Relaxed structures: Ag5Zn8 with Cu on 2 of 10 Ag sites

The cell and atoms relaxed within their starting symmetry. The learned potential PET-MAD chose the sites of any additives.

The crystal (Ag8Cu2Zn16), relaxed in r2SCAN:
{"group": "Fmm2", "cell": {"a": 12.931, "b": 13.026, "c": 9.181}, "sites": [["Ag", "4a", 0, 0, 0.3551], ["Ag", "4a", 0, 0, 0.6486], ["Ag", "8d", 0.1838, 0, 0.8165], ["Ag", "16e", 0.177, 0.1765, 0.0045], ["Cu", "8c", 0, 0.1719, 0.1736], ["Zn", "8c", 0, 0.1028, 0.903], ["Zn", "8c", 0, 0.1954, 0.4579], ["Zn", "8d", 0.1098, 0, 0.1147], ["Zn", "8d", 0.1843, 0, 0.5273], ["Zn", "16e", 0.1271, 0.1739, 0.6889], ["Zn", "16e", 0.1704, 0.1469, 0.3092]]}
